Relaxed structures from a DFT study of the aqueous equilibrium [TiO(H2O)5]²⁺ + HSO4⁻ + H⁺ ⇌ [Ti(SO4)(H2O)5]²⁺ + H2O; ligand, in any protonation state: sulfate

They can include metastable forms and fragments. Learned potentials proposed many of the starting structures.

A dissolved species (10 H, 9 O, 1 S and 1 Ti atoms, charge +2, singlet), relaxed in B3LYP-D4 in a continuum of water:
21
pbc="F F F"
Ti -0.194 0.264 -0.747
O 0.401 1.416 0.672
S 0.503 1.398 2.199
O -0.766 0.948 2.724
O 1.601 0.309 2.488
O 1.042 2.627 2.679
O 0.474 -1.381 0.479
O -0.63 1.398 -1.963
O -1.899 0.139 0.366
O 1.67 0.04 -1.506
O -0.985 -1.248 -1.855
H 1.371 -0.546 2.051
H -0.224 -1.948 0.856
H 1.16 -1.986 0.142
H -0.793 1.666 -2.886
H -2.535 -0.587 0.234
H -1.836 0.332 1.33
H 1.991 0.639 -2.204
H 2.438 -0.277 -0.996
H -1.168 -2.134 -1.495
H -1.623 -1.069 -2.568

A dissolved species (10 H, 9 O, 1 S and 1 Ti atoms, charge +2, singlet), relaxed in B3LYP-D4 in a continuum of water:
21
pbc="F F F"
Ti -0.042 0.009 -0.026
O -0.362 -1.482 -1.294
S 0.469 -0.951 -2.492
O 0.9 0.332 -1.722
O 1.602 -1.79 -2.754
O -0.379 -0.626 -3.601
O 1.24 -1.215 0.932
O -1.404 1.335 -0.699
O 1.393 1.439 0.346
O -0.559 0.804 1.882
O -1.648 -1.054 0.674
H -0.02 0.521 2.643
H -0.665 1.77 1.954
H -1.932 -1.902 0.289
H -2.228 1.531 -0.216
H -1.149 2.119 -1.219
H 1.029 -2.151 1.101
H 1.664 1.707 1.242
H 1.874 -0.909 1.606
H -1.951 -0.982 1.596
H 2.167 1.496 -0.243

A dissolved species (12 H, 10 O, 1 S and 1 Ti atoms, charge +2, singlet), relaxed in B3LYP-D4 in a continuum of water:
24
pbc="F F F"
Ti -0.369 -0.297 0.57
O -0.125 -1.336 -1.177
S 0.865 -1.381 -2.313
O 0.806 0.063 -2.959
O 2.199 -1.583 -1.777
O 0.429 -2.268 -3.345
O -1.548 1.25 1.52
O 0.56 0.282 2.416
O -1.379 -1.454 1.346
O 1.458 -1.256 0.75
O -1.907 0.35 -0.782
O 0.716 1.304 -0.338
H 0.968 0.756 -2.278
H -2.5 1.248 1.32
H -1.241 2.166 1.394
H -0.077 0.662 3.048
H 1.285 0.929 2.345
H -2.129 -1.73 1.901
H 2.056 -1.081 1.496
H 1.993 -1.456 -0.058
H -1.992 1.296 -0.993
H -1.933 -0.13 -1.628
H 0.264 2.156 -0.474
H 1.601 1.51 0.016

A dissolved species (10 H, 9 O, 1 S and 1 Ti atoms, charge +2, singlet), relaxed in B3LYP-D4 in a continuum of water:
21
pbc="F F F"
Ti -0.033 -0.811 0.105
O 0.748 0.406 1.372
S 1.307 1.83 1.402
O 1.766 2.161 2.71
O 2.221 1.973 0.292
O 0.042 2.733 1.154
O -1.835 -0.788 1.031
O -0.731 -1.725 -1.57
O 1.624 -0.37 -1.001
O -0.873 0.933 -0.858
O 0.372 -2.332 0.793
H 1.646 -0.531 -1.962
H 0.241 -3.284 0.952
H 2.091 0.479 -0.814
H -0.491 -2.644 -1.783
H -2.029 -1.423 1.743
H -0.925 -1.255 -2.401
H -0.499 1.165 -1.728
H -1.84 1.016 -0.948
H -2.37 0.012 1.18
H -0.431 2.455 0.332

A dissolved species (12 H, 10 O, 1 S and 1 Ti atoms, charge +2, singlet), relaxed in B3LYP-D4 in a continuum of water:
24
pbc="F F F"
Ti 0.026 -0.033 -0.019
O -0.638 -0.156 -1.943
S 0.291 0.908 -2.547
O 0.994 1.209 -1.188
O 1.223 0.334 -3.477
O -0.441 2.058 -3
O -1.683 1.143 0.068
O -1.597 -1.502 -0.099
O 0.874 -1.836 -0.576
O 0.313 1.677 1.309
O -0.132 -0.789 1.928
O 2.117 -0.147 0.652
H 2.237 -0.311 1.604
H -1.871 1.649 0.877
H 0.625 2.467 0.833
H 0.292 -2.6 -0.737
H -2.106 -1.468 -0.929
H 2.647 0.64 0.434
H 1.687 -2.136 -0.134
H -0.738 -0.349 2.551
H -2.522 0.869 -0.34
H 0.907 1.571 2.072
H -2.249 -1.45 0.622
H -0.256 -1.749 2.038

A dissolved species (12 H, 10 O, 1 S and 1 Ti atoms, charge +2, singlet), relaxed in B3LYP-D4 in a continuum of water:
24
pbc="F F F"
Ti -0.023 0.017 -0.01
O -0.736 -0.066 -1.926
S 0.269 0.909 -2.552
O 1.016 1.163 -1.203
O 1.139 0.251 -3.488
O -0.366 2.115 -3.006
O -1.677 1.255 0.157
O -1.782 -1.282 -0.035
O 0.734 -1.801 -0.617
O 0.431 1.787 1.225
O -0.235 -0.643 1.975
O 2.027 -0.261 0.718
H 2.157 -0.188 1.679
H -1.683 1.896 0.89
H 1.096 2.369 0.817
H 0.21 -2.504 -1.036
H -2.073 -1.524 -0.932
H 2.659 0.355 0.307
H 1.504 -2.182 -0.161
H -0.03 -1.58 2.151
H -2.567 0.878 0.049
H 0.736 1.612 2.132
H -1.716 -2.115 0.465
H -1.093 -0.461 2.4

A dissolved species (10 H, 9 O, 1 S and 1 Ti atoms, charge +2, singlet), relaxed in B3LYP-D4 in a continuum of water:
21
pbc="F F F"
Ti 1.026 0.514 0.267
O -0.5 1.27 -0.981
S -1.652 0.777 -1.748
O -2.421 1.734 -2.453
O -2.547 -0.014 -0.791
O -1.103 -0.247 -2.78
O 0.96 -1.092 -1.159
O 1.944 -0.726 1.585
O 0.388 1.803 1.705
O -1.006 -0.798 1.046
O 2.3 1.317 -0.28
H -2.01 -0.419 0.013
H -0.336 -0.761 -2.401
H 1.775 -1.197 -1.686
H 0.75 -1.976 -0.802
H 1.505 -1.499 1.982
H 2.906 -0.873 1.601
H -0.496 1.758 2.112
H 0.698 2.725 1.752
H -0.875 -1.762 1.083
H -1.305 -0.532 1.934

A dissolved species (12 H, 10 O, 1 S and 1 Ti atoms, charge +2, singlet), relaxed in B3LYP-D4 in a continuum of water:
24
pbc="F F F"
Ti -0.076 -0.783 0.164
O 0.625 1.3 0.609
S 0.245 2.264 1.634
O -1.287 2.416 1.58
O 0.691 2.067 2.966
O 0.801 3.655 1.203
O 0.513 -0.081 -1.899
O 0.535 -2.822 -0.001
O 2.041 -0.78 0.522
O -1.795 0.666 -0.225
O -1.579 -1.806 -0.971
O -0.633 -0.99 1.668
H -1.672 1.805 0.852
H 0.573 3.909 0.282
H 1.404 0.266 -2.065
H 0.274 -0.607 -2.679
H 0.962 -3.207 0.784
H 1.075 -3.085 -0.768
H 2.603 -1.407 0.038
H 2.484 0.084 0.484
H -2.671 0.253 -0.11
H -1.791 1.048 -1.123
H -1.417 -2.749 -1.144
H -1.906 -1.417 -1.8

A dissolved species with 12 outer waters (34 H, 21 O, 1 S and 1 Ti atoms, charge +2, singlet), relaxed in B3LYP-D4 in a continuum of water:
57
pbc="F F F"
Ti -0.432 -1.629 -0.362
O -0.835 -3.605 -0.388
S 0.426 -4.106 -1.119
O 1.029 -2.708 -1.306
O 1.238 -4.921 -0.248
O 0.087 -4.706 -2.386
O 0.62 -1.623 1.289
O -1.643 -1.345 -1.902
O 0.809 -0.328 -1.223
O -1.11 0.306 0.239
O -2.124 -1.989 0.829
H -1.074 0.573 1.209
H -1.95 0.622 -0.13
H -2.054 -2.699 1.552
H -2.567 -1.76 -1.854
H -1.69 -0.419 -2.326
H 0.242 -1.624 2.227
H 0.642 0.653 -1.234
H 1.544 -1.169 1.327
H -2.509 -1.206 1.254
H 1.753 -0.5 -1.533
O 3.339 -0.411 -1.814
H 3.552 -0.188 -2.733
H 3.478 0.417 -1.304
O 1.141 2.717 2.173
H 1.801 2.289 1.595
H 0.624 3.285 1.558
O 0.528 2.282 -1.529
H 0.923 2.754 -2.304
H 0.14 2.961 -0.928
O 2.938 1.792 -0.074
H 2.152 2.078 -0.592
H 3.542 2.549 -0.052
O -0.338 -1.434 3.702
H -0.579 -0.483 3.563
H 0.345 -1.447 4.39
O -1.817 -3.602 2.832
H -1.358 -2.918 3.369
H -2.63 -3.815 3.317
O -0.438 4.088 0.311
H -1.387 4.037 0.509
H -0.267 5.027 0.137
O -1.645 1.04 -2.913
H -0.959 1.548 -2.424
H -2.476 1.517 -2.761
O 2.908 -0.51 1.452
H 3.076 -0.28 2.379
H 2.933 0.344 0.96
O 1.665 3.435 -3.706
H 1.038 3.894 -4.288
H 2.338 4.103 -3.498
O -0.871 1.038 2.753
H -1.594 1.589 3.091
H -0.091 1.651 2.635
O -3.905 -2.546 -1.515
H -4.718 -2.036 -1.658
H -3.791 -2.581 -0.548

A dissolved species with 12 outer waters (34 H, 21 O, 1 S and 1 Ti atoms, charge +2, singlet), relaxed in B3LYP-D4 in a continuum of water:
57
pbc="F F F"
Ti 0.348 0.391 -0.266
O -0.302 -0.832 -1.758
S 0.74 -0.474 -2.82
O 1.45 0.59 -1.98
O 1.628 -1.603 -3.059
O 0.142 0.081 -4.004
O 1.72 -0.888 0.38
O -1.056 1.583 -0.79
O 1.72 1.938 0.015
O 0.112 1.074 1.694
O -1.022 -0.949 0.589
H 0.362 0.466 2.444
H -0.759 1.51 1.953
H -1.145 -1.864 0.159
H -1.851 1.252 -1.371
H -1.285 2.536 -0.396
H 1.518 -1.673 1.004
H 1.8 2.098 0.972
H 2.58 -1.047 -0.112
H -0.921 -1.108 1.541
H 2.663 1.806 -0.36
O -1.62 3.814 0.169
H -0.744 4.276 0.165
H -1.802 3.534 1.092
O 1.203 -2.744 2.066
H 0.926 -2.132 2.787
H 0.401 -3.23 1.815
O 3.814 -1.229 -1.163
H 3.361 -1.527 -1.976
H 4.486 -1.899 -0.964
O 0.9 4.723 -0.261
H 1.275 3.821 -0.273
H 1.413 5.198 0.411
O 4.089 1.536 -0.924
H 4.134 0.559 -1.036
H 4.792 1.758 -0.294
O -3.263 -1.928 -2.105
H -4.135 -2.224 -1.804
H -2.618 -2.428 -1.559
O -3.592 0.295 1.051
H -2.788 -0.166 0.74
H -3.993 0.653 0.244
O 0.631 -0.607 3.721
H -0.13 -0.638 4.325
H 1.387 -0.365 4.28
O 1.086 -3.901 -1.449
H 1.707 -3.869 -0.705
H 1.338 -3.142 -2.014
O -1.365 -3.264 -0.504
H -1.668 -3.967 0.091
H -0.48 -3.554 -0.858
O -2.168 2.211 2.337
H -2.38 2.282 3.281
H -2.813 1.564 1.946
O -2.946 0.758 -2.255
H -3.8 1.169 -2.056
H -3.083 -0.223 -2.157
